Relaxed point defects in CoAl3 (C2/m)

Each is one defect in a periodic cell, named by the atoms that it adds and removes. Nearby atoms may have rearranged, and its site needn't be the most stable one. Unless it was free, the lattice is the bulk crystal's, which may come from another functional.

One Al vacancy (Al71Co24), relaxed in r2SCAN:
95
Lattice="6.5052 0 -13.3634 11.6726 -6.0792 -6.6797 -23.3453 0 13.3594" pbc="T T T"
Co 11.972 -4.027 -14.823
Al 8.304 -1.868 -14.042
Al 6.774 -3.996 -13.228
Al 10.247 -4.078 -12.834
Al 7.13 -1.789 -11.494
Co 5.635 -4.054 -11.196
Al 3.178 0 -11.053
Al 3.205 -4.064 -11.025
Al 8.603 -4.053 -10.675
Al 4.893 -2.022 -10.012
Al 1.086 -4.048 -9.304
Al 1.144 0 -9.328
Al 6.537 -4.049 -8.959
Co 4.142 -4.047 -8.802
Co 4.14 0 -8.816
Al 2.679 -2.035 -8.495
Co 8.731 -4.053 -8.144
Co 0.299 -2.052 -8.144
Al -3.368 -4.211 -7.362
Al 5.117 -2.015 -7.353
Al -3.293 0 -7.388
Al -0.429 0 -7.281
Al -0.584 -4.206 -7.18
Al 3.219 -4.059 -6.68
Al 3.249 0 -6.678
Al -4.898 -2.083 -6.548
Al -1.426 -2.001 -6.154
Al 6.937 -4.059 -6.108
Al 1.384 -2.052 -6
Co -2.269 -3.913 -5.253
Co -2.249 0 -5.209
Al 3.803 -2.024 -4.854
Al -4.542 -4.291 -4.814
Al -4.601 0 -4.8
Co 2.347 -4.052 -4.534
Co -6.038 -2.026 -4.516
Al -0.027 0 -4.426
Al -0.09 -4.027 -4.32
Al -8.468 -2.016 -4.346
Al 5.34 -4.057 -4.023
Al -3.07 -2.026 -3.996
Al -6.779 -4.057 -3.333
Al 1.602 -2.02 -3.333
Al -6.794 0 -3.322
Al -2.412 -4.306 -2.836
Al -10.587 -2.031 -2.625
Al -2.007 0 -2.637
Al 3.283 -4.015 -2.298
Al -5.136 -2.03 -2.279
Co 0.808 0 -2.16
Co 0.929 -4.073 -2.114
Co -7.531 -2.033 -2.122
Al -0.633 -2.225 -1.869
Al -8.993 -4.044 -1.816
Al -8.98 0 -1.841
Co -11.301 0 -1.556
Co -2.942 -2.026 -1.464
Al -6.556 -4.064 -0.673
Al -6.568 0 -0.661
Al -3.682 0 -0.566
Al -3.645 -4.037 -0.51
Al -12.257 -1.873 -0.501
Al -0.355 0 -0.153
Al -8.454 -2.021 0
Al -4.735 -2.02 0.571
Al -10.289 -4.027 0.679
Al -1.838 -2.139 0.695
Al -10.39 0 0.665
Al -13.571 0 1.311
Co -13.942 -2.167 1.426
Co -5.503 -4.047 1.485
Co -5.511 0 1.498
Al -7.87 -4.055 1.826
Al -7.899 0 1.81
Co -9.326 -2.027 2.145
Co -17.841 0 2.095
Al -11.763 -2.052 2.36
Al -6.333 -2.022 2.657
Al -10.071 -4.06 3.347
Al -10.104 0 3.324
Al -14.084 -1.773 3.843
Al -16.696 0 4.235
Al -8.389 -2.064 4.382
Co -10.744 -2.007 4.566
Al -12.306 -3.854 4.811
Al -12.281 0 4.917
Co -14.634 0 5.357
Al -15.318 -2.043 6.17
Al -16.405 0 7.216
Al -13.511 -3.941 7.375
Al -13.49 0 7.395
Co -17.176 -2.032 8.164
Co -20.975 0 8.82
Al -17.972 0 9.321
Al -20.062 0 11.076
